Relaxed surfaces of Ba10Tb20O41 (Pm)

Miller indices refer to the conventional cell with roughly a = 10.5 Å, b = 3.5 Å, c = 31.0 Å, beta = 94.9°. A slab's termination, or an adsorbate's site, needn't be the most stable one. Unless it was free, the lattice is the bulk crystal's, which may come from another functional.

A (001) slab (10 Ba, 41 O and 20 Tb atoms), relaxed in r2SCAN with the first 51 atoms held:
71
Lattice="3.473 0 0 0 10.4972 0 0 0 46.5317" pbc="T T F"
Ba 1.736 7.918 12.297
O 0 3.08 12.516
O 1.736 0.216 13.187
O 1.736 5.429 13.953
O 0 8.29 14.636
Ba 1.736 2.647 14.822
Tb 1.736 9.712 15.239
Tb 0 6.065 15.256
O 0 0.736 15.702
O 0 4.033 16.376
O 1.736 6.469 16.82
O 1.736 9.75 17.512
Tb 1.736 4.436 17.929
Tb 0 0.775 17.955
Ba 0 7.842 18.397
O 1.736 2.204 18.548
O 0 5.059 19.24
O 0 10.303 20.04
O 1.736 7.45 20.73
Ba 0 2.596 20.865
Tb 0 6.029 21.32
Tb 1.736 9.68 21.343
O 1.736 4.505 21.768
O 1.736 1.221 22.445
O 0 9.277 22.906
O 0 5.989 23.585
Tb 0 0.818 24.002
Tb 1.736 4.467 24.027
Ba 1.736 7.901 24.473
O 0 3.046 24.629
O 1.736 0.194 25.311
O 1.736 5.44 26.114
O 0 8.293 26.797
Ba 1.736 2.654 26.945
Tb 0 6.066 27.418
Tb 1.736 9.716 27.387
O 0 0.742 27.834
O 0 4.034 28.527
O 1.736 6.47 28.983
O 1.736 9.752 29.648
Tb 0 0.776 30.092
Tb 1.736 4.436 30.081
Ba 0 7.848 30.55
O 1.736 2.201 30.685
O 0 5.055 31.403
O 0 10.295 32.173
O 1.736 7.438 32.888
Ba 0 2.577 32.993
Tb 0 6.045 33.477
Tb 1.736 9.687 33.502
O 1.736 4.471 33.91
O 0 0.077 8.156
Ba 0 2.447 8.771
O 1.736 7.45 8.982
Tb 1.736 9.704 9.171
Tb 0 6.155 9.317
O 1.736 4.511 9.453
O 1.736 1.341 10.367
O 0 9.316 10.862
O 0 5.951 11.444
Tb 0 0.808 11.897
Tb 1.736 4.421 11.878
O 1.736 1.178 34.493
O 0 9.177 35.043
O 0 6.102 35.743
Tb 1.736 4.323 36.139
Tb 0 0.801 36.158
O 0 3.054 36.297
Ba 1.736 8.11 36.742
O 0 5.812 37.191
O 1.736 10.468 37.222

A (21-1) slab (40 Ba, 164 O and 80 Tb atoms), relaxed in r2SCAN with the first 117 atoms held:
284
Lattice="12.5872 0 0 -4.1007 31.0025 0 0 0 28.4503" pbc="T T F"
Ba 5.631 2.067 11.969
Tb 3.125 11.082 11.972
O 3.72 19.343 11.978
O 7.45 27.14 11.999
Tb 9.401 7.7 12.118
O 3.629 16.246 12.063
O -1.798 27.837 12.094
O 4.492 28.636 12.054
O 9.373 5.443 12.205
Tb 3.142 5.029 12.267
O 3.078 1.199 12.403
Tb 9.437 1.617 12.427
Tb 0.781 13.698 12.381
O 1.139 17.857 12.423
Ba 7.819 23.429 12.418
Tb 7.12 11.133 12.531
O 0.854 11.541 12.53
Ba 1.544 20.908 12.549
Tb -0.989 29.94 12.532
O 7.175 7.285 12.748
Tb 0.824 7.715 12.69
Tb 5.3 26.578 12.686
Tb 7.144 5.025 12.833
Tb -0.959 23.884 12.835
O 5.267 24.327 12.77
O 7.909 15.09 12.868
O 4.85 16.521 12.86
Tb 0.851 1.669 12.99
Ba 10.903 10.644 12.975
O -1.03 20.117 12.965
Tb 5.374 20.502 13.02
Ba 4.629 8.205 13.102
O -1.251 14.285 13.092
Tb 3.013 29.989 13.096
O -3.218 30.415 13.117
Tb -0.897 17.972 13.153
O 3.072 26.164 13.314
Tb -3.276 26.579 13.259
O 1.662 3.779 13.429
Tb 3.041 23.893 13.4
O 7.958 2.977 13.468
O 4.999 4.467 13.523
Tb 9.317 20.551 13.545
O 11.295 2.301 13.626
O 8.825 12.253 13.608
Tb 2.995 17.922 13.65
Ba 6.818 29.533 13.553
O 5.83 12.728 13.686
O 9.389 18.234 13.701
Ba 0.523 27.067 13.668
O 2.521 6.672 13.863
O -0.469 6.221 13.987
O 3.875 21.869 14.048
O -2.448 22.633 13.992
O 0.897 23.322 14.091
O 8.814 0.14 14.168
O 5.82 0.606 14.248
O 3.329 10.597 14.214
Ba 6.862 17.376 14.152
O 7.222 21.205 14.211
O 9.632 8.397 14.323
Ba 3.773 14.382 14.331
O 0.383 9.12 14.416
O 6.669 9.889 14.375
O -1.58 25.524 14.431
O 8.017 25.085 14.556
Ba 10.009 4.672 14.748
O 1.13 13.472 14.707
Tb 7.56 13.893 14.778
O 4.758 19.054 14.764
O -0.762 29.455 14.789
Ba 3.714 2.203 14.862
Tb 1.209 11.218 14.865
O 1.803 19.479 14.872
O 5.533 27.275 14.893
O 2.575 28.771 14.948
Tb 7.485 7.835 15.012
O 1.712 16.382 14.956
O 8.872 27.973 14.987
O 7.456 5.579 15.099
Tb 1.226 5.165 15.16
O 1.161 1.334 15.297
Tb 7.52 1.753 15.32
Tb -1.136 13.834 15.274
O -0.778 17.993 15.316
Ba 5.903 23.565 15.311
Tb 5.204 11.269 15.424
O -1.063 11.676 15.423
Ba -0.372 21.043 15.442
Tb -2.906 30.076 15.425
O 5.258 7.421 15.641
Tb 11.495 7.851 15.583
Tb 3.383 26.714 15.579
Tb 5.228 5.16 15.727
Tb -2.876 24.019 15.728
O 3.351 24.463 15.663
O 5.992 15.225 15.761
O 2.934 16.656 15.753
Tb 11.521 1.805 15.884
Ba 8.987 10.78 15.868
O 9.641 20.253 15.858
Tb 3.458 20.637 15.913
Ba 2.712 8.34 15.996
O 9.42 14.421 15.985
Tb 9.774 18.108 16.046
Tb 1.097 30.125 15.989
O 7.453 30.551 16.011
O 1.156 26.3 16.207
Tb 7.395 26.714 16.152
O -0.254 3.914 16.322
Tb 1.124 24.029 16.293
O 6.042 3.112 16.361
O 3.083 4.603 16.416
Tb 7.4 20.686 16.438
Ba 4.902 29.668 16.447
O 9.378 2.437 16.519
O 6.909 12.389 16.501
O 9.662 12.837 8.191
O 3.427 5.856 8.396
Ba 1.067 5.199 8.511
Ba 7.461 14.055 8.552
O 9.684 0.478 8.652
O 0.803 7.756 8.826
O 7.144 10.512 8.799
Ba 7.399 1.325 8.895
O 4.427 8.937 8.894
O 10.759 9.709 8.86
O -0.695 24.69 8.961
O 4.953 13.203 9.066
Tb 5.069 10.984 9.203
O 5.526 19.413 9.201
Ba 3.216 20.264 9.186
Ba -3.022 23.955 9.21
O 11.225 5.328 9.294
Tb 11.207 7.665 9.33
Tb -1.39 13.825 9.286
O 3.004 29.59 9.287
O 5.489 15.953 9.353
O -3.286 26.581 9.399
O 0.374 27.722 9.424
O 6.674 28.508 9.352
O 4.907 1.076 9.486
Tb 9.156 11.055 9.492
O 2.903 17.874 9.475
Tb 4.934 4.94 9.563
Tb 11.232 1.461 9.713
Tb 2.91 7.68 9.684
O 2.709 11.595 9.747
Tb 2.926 13.684 9.74
Tb 0.845 29.8 9.729
Ba 0.419 10.387 9.835
O 7.089 24.171 9.845
O 9.056 7.099 9.933
Ba 6.752 8.266 9.923
Tb 7.133 26.489 9.876
O 6.724 16.381 10.047
O 0.795 19.874 10.044
Tb 9.164 4.921 10.096
O 0.773 14.407 10.12
Tb 0.825 23.799 10.125
Tb 5.094 29.778 10.069
Tb 2.839 1.531 10.24
O 9.75 15.048 10.161
Tb -1.199 26.52 10.235
Tb 0.949 17.714 10.322
Tb 7.091 20.366 10.269
O -1.36 30.343 10.292
O 6.983 4.377 10.452
O 4.94 25.981 10.496
Ba 2.634 27.158 10.527
Ba -3.67 29.2 10.456
O 0.675 2.066 10.601
O 9.991 2.875 10.627
O 3.706 3.595 10.619
Tb 4.876 17.756 10.589
Tb 5.027 23.801 10.646
O 10.911 12.313 10.769
Tb -1.269 20.358 10.784
O 7.771 12.667 10.873
O -1.331 18.132 10.876
O 4.515 6.458 11.002
O 2.865 23.239 11.01
O 1.473 6.009 11.15
Ba 8.817 17.148 11.148
O 9.165 20.881 11.141
O 5.906 21.796 11.239
O -0.407 22.425 11.153
O 10.812 0.069 11.285
O 7.739 0.577 11.404
O 5.232 10.523 11.406
O -1.051 8.195 11.477
O 2.331 8.99 11.54
O 8.681 9.799 11.522
Ba 5.782 14.3 11.492
O 0.405 25.312 11.561
O -2.657 24.834 11.72
Ba -0.524 4.555 11.796
O 6.706 18.992 11.835
O 3.043 13.392 11.892
O 1.134 29.394 11.922
Tb 9.423 13.726 11.975
Tb 1.148 18.062 16.491
O 3.868 12.794 16.595
O 7.522 18.311 16.615
Ba -1.525 27.193 16.612
O 0.614 6.927 16.698
O 10.135 6.425 16.863
O 1.884 21.966 16.921
O 8.187 22.762 16.874
O 6.9 0.165 17.01
Ba 4.894 17.522 16.996
O -1.01 23.526 16.955
O 3.823 0.675 17.134
O 5.326 21.238 17.059
O 4.676 9.986 17.212
O 10.921 9.333 17.27
O 1.368 10.934 17.277
Ba 1.837 14.582 17.299
O 9.064 25.738 17.27
O 7.674 8.494 17.398
O 6.021 25.288 17.422
O -0.716 13.612 17.507
Tb -0.803 11.425 17.608
O -0.097 16.452 17.645
O 2.828 19.107 17.604
O -0.25 19.498 17.732
Tb 5.51 7.943 17.765
Tb 5.569 14.118 17.775
O 6.836 28.152 17.804
O 0.538 28.868 17.785
O -2.731 29.682 17.82
Ba 7.904 4.591 17.877
O 5.593 5.764 17.918
Ba 1.619 2.547 17.955
O 3.554 27.358 17.962
O 11.888 1.412 18.119
Tb 9.622 14.175 18.083
Tb 11.731 5.219 18.19
Tb 3.455 11.398 18.159
Tb 7.692 30.223 18.175
Tb 5.438 1.971 18.347
Tb 9.708 7.935 18.296
O 9.703 12.008 18.288
Tb 1.371 26.826 18.315
O 4.033 15.546 18.372
O 9.826 17.613 18.407
Tb 3.4 5.261 18.535
Ba 3.792 23.507 18.498
O 1.475 24.648 18.481
O 3.443 7.586 18.552
O 1.053 16.68 18.58
Ba -2.447 21.4 18.579
Tb 9.686 1.962 18.694
O 7.814 20.244 18.691
Tb 7.622 24.067 18.742
Tb -0.698 30.285 18.703
O 7.597 14.2 18.813
Tb 7.713 18.168 18.787
Tb 5.602 26.812 18.857
O 5.627 30.677 18.924
O 10.161 4.032 19.027
O 1.234 5.168 19.019
Tb 1.422 20.736 18.975
O 7.526 2.143 19.141
O 3.858 3.243 19.062
Ba 7.277 11.625 19.065
Tb -0.665 24.095 19.099
O -0.688 26.423 19.128
Ba 0.97 7.789 19.211
O 4.959 12.42 19.229
Tb -0.631 18.017 19.192
Tb 5.485 20.782 19.258
O 5.637 18.482 19.443
O 11.235 7.056 19.458
Ba 3.14 30.444 19.533
O -0.218 22.058 19.602
O 6.108 22.815 19.551
O -2.856 23.987 19.583
O 3.434 21.283 19.67
O 4.945 0.269 19.765
Ba 3.15 17.714 19.928
Ba -3.126 26.567 19.877
O 7.107 25.89 20.024
O 0.951 18.96 20.285

A (10-2) slab (20 Ba, 82 O and 40 Tb atoms), relaxed in r2SCAN with the first 79 atoms held:
142
Lattice="3.473 0 0 0 36.0097 0 0 0 33.6209" pbc="T T F"
O 0 20.567 12.249
Tb 0 3.286 12.329
Tb 1.736 32.216 12.332
Ba 0 35.687 12.255
O 1.736 4.731 12.448
Tb 1.736 22.021 12.391
Tb 0 29.095 12.382
Ba 1.736 25.627 12.459
Tb 1.736 7.005 12.65
Ba 0 10.673 12.74
O 0 23.562 12.838
O 1.736 18.075 13.541
O 1.736 30.228 13.523
O 0 33.019 13.533
O 1.736 8.958 13.909
O 1.736 12.531 13.966
O 0 15.279 14.034
O 0 27.419 13.978
O 0 6.57 14.179
O 1.736 35.475 14.348
O 0 2.683 14.56
O 1.736 21.926 14.701
Ba 0 19.876 15.086
Tb 0 13.263 15.25
Tb 1.736 16.398 15.161
Tb 0 23.479 15.152
O 1.736 24.92 15.279
Ba 1.736 4.885 15.433
Tb 0 8.339 15.414
Tb 0 34.317 15.431
Tb 1.736 1.439 15.475
Tb 1.736 27.211 15.507
Ba 0 30.885 15.511
O 1.736 14.437 16.374
O 0 17.231 16.363
O 1.736 33.078 16.357
O 0 0.265 16.547
O 1.736 7.749 16.567
O 1.736 29.135 16.693
O 0 11.72 16.928
O 0 26.815 17.042
O 1.736 19.68 17.184
O 1.736 2.693 17.383
O 0 22.876 17.384
O 0 5.461 17.472
Ba 1.736 25.076 18.233
Tb 0 28.742 18.232
Tb 1.736 11.539 18.317
Ba 0 15.108 18.334
Tb 0 18.522 18.266
Tb 1.736 21.643 18.307
Tb 1.736 6.606 18.478
O 0 31.026 18.459
Ba 1.736 0.047 18.639
Tb 0 3.495 18.613
Tb 1.736 32.472 18.593
O 0 8.181 18.959
O 0 34.013 19.039
O 1.736 17.285 19.189
O 0 20.481 19.389
O 1.736 13.354 19.495
O 1.736 4.601 19.745
O 0 11.026 19.836
O 1.736 28.524 19.756
O 0 7.23 20.098
O 0 1.809 20.188
O 1.736 22.93 20.205
O 0 25.721 20.216
O 1.736 32.387 20.907
Ba 1.736 9.199 21.101
Tb 0 12.922 21.07
O 0 15.211 21.277
Ba 0 30.331 21.283
Tb 1.736 16.664 21.419
Tb 0 23.738 21.41
Tb 1.736 26.86 21.36
Tb 0 33.939 21.357
Ba 1.736 20.27 21.487
O 1.736 35.384 21.475
O 0 18.056 8.326
O 1.736 24.979 8.369
O 0 10.773 8.55
O 1.736 32.941 8.483
O 1.736 7.625 8.709
O 0 28.384 8.694
Ba 1.736 30.414 9.076
Tb 1.736 17.151 9.263
Tb 0 24.055 9.305
Tb 1.736 27.072 9.294
O 0 0.25 9.388
Tb 1.736 11.717 9.438
Ba 0 20.394 9.389
Tb 0 33.933 9.352
Tb 0 8.748 9.468
Ba 1.736 5.455 9.636
Tb 1.736 1.669 9.651
O 0 3.24 9.845
O 0 13.455 9.778
O 1.736 22.476 10.051
O 0 25.83 10.474
O 1.736 18.849 10.591
O 1.736 9.91 10.76
O 0 16.433 10.795
O 0 12.598 10.995
O 1.736 34.094 11.018
O 0 31.163 11.082
O 0 7.02 11.175
O 1.736 28.229 11.282
O 1.736 1.775 11.8
Ba 1.736 14.557 11.968
Tb 0 18.262 12.086
Tb 1.736 1.66 21.657
Ba 0 5.334 21.866
O 0 18.167 21.958
O 0 27.721 22.465
O 1.736 12.888 22.563
O 0 21.857 22.732
O 1.736 24.787 22.666
O 1.736 7.129 23.043
O 0 10.011 22.987
O 1.736 3.492 23.065
O 0 1.056 23.153
O 1.736 30.111 23.274
O 0 33.468 23.697
O 1.736 16.686 23.899
Ba 0 14.482 24.076
Tb 0 18.269 24.102
Tb 0 8.235 24.242
Tb 1.736 11.193 24.317
O 1.736 19.683 24.367
Tb 1.736 22.011 24.395
Tb 0 28.86 24.448
Tb 1.736 31.871 24.446
Ba 1.736 35.486 24.357
Tb 0 2.686 24.539
Ba 0 25.522 24.667
O 0 12.31 25.05
O 1.736 27.556 25.053
O 1.736 9.152 25.206
O 0 23.002 25.268
O 0 30.959 25.382
O 1.736 1.778 25.472

A (100) slab (10 Ba, 41 O and 20 Tb atoms), relaxed in r2SCAN with the first 29 atoms held:
71
Lattice="3.473 0 0 0 31.079 0 0 0 27.7288" pbc="T T F"
Tb 0 4.769 11.719
O 1.736 28.469 11.761
O 0 21.598 11.944
Tb 0 29.826 12.272
O 1.736 0.332 12.542
O 0 26.001 12.519
O 1.736 16.379 12.724
Tb 0 23.754 12.743
Ba 0 14.155 12.805
O 1.736 4.299 13.193
Ba 1.736 8.049 13.32
Tb 0 17.721 13.344
O 0 10.383 13.558
O 1.736 19.33 13.577
Ba 0 2.022 13.779
O 1.736 23.283 14.213
Ba 1.736 27.048 14.349
O 0 29.389 14.545
O 0 6.617 14.833
O 1.736 13.439 14.753
Ba 0 21.015 14.782
Tb 1.736 11.118 14.863
Tb 1.736 5.104 15.365
O 0 17.44 15.606
O 1.736 1.284 15.758
O 0 25.588 15.857
Tb 1.736 30.109 15.91
O 1.736 9.149 16.019
O 0 3.849 16.096
Ba 1.736 9.84 8.073
O 0 8.121 8.599
O 0 14.906 8.738
O 0 11.874 8.946
Ba 1.736 28.822 9.115
Tb 1.736 13.27 9.39
O 0 27.096 9.608
Tb 1.736 7.247 9.986
O 0 30.822 10.063
O 0 14.736 10.22
Ba 1.736 16.949 10.173
O 1.736 5.166 10.345
Tb 1.736 1.271 10.596
O 1.736 9.613 10.681
O 0 18.664 10.979
Tb 1.736 26.179 11.004
O 0 2.533 11.114
O 1.736 24.083 11.349
Tb 0 10.814 11.359
O 1.736 12.456 11.388
O 0 7.133 11.528
Tb 1.736 20.353 11.633
O 0 11.742 16.15
Tb 0 13.941 16.384
Tb 1.736 23.991 16.36
Tb 0 7.937 16.621
O 1.736 20.169 16.659
O 1.736 27.942 16.867
O 0 22.809 17.025
O 1.736 15.08 17.132
Tb 1.736 17.456 17.087
Tb 0 1.72 17.244
O 0 30.68 17.219
O 1.736 6.451 17.35
Tb 0 26.781 17.627
Tb 0 20.42 18.13
O 0 18.279 18.283
O 1.736 2.866 18.429
O 1.736 25.322 18.366
Ba 0 4.663 18.65
O 1.736 21.617 19.319
Ba 0 23.398 19.582
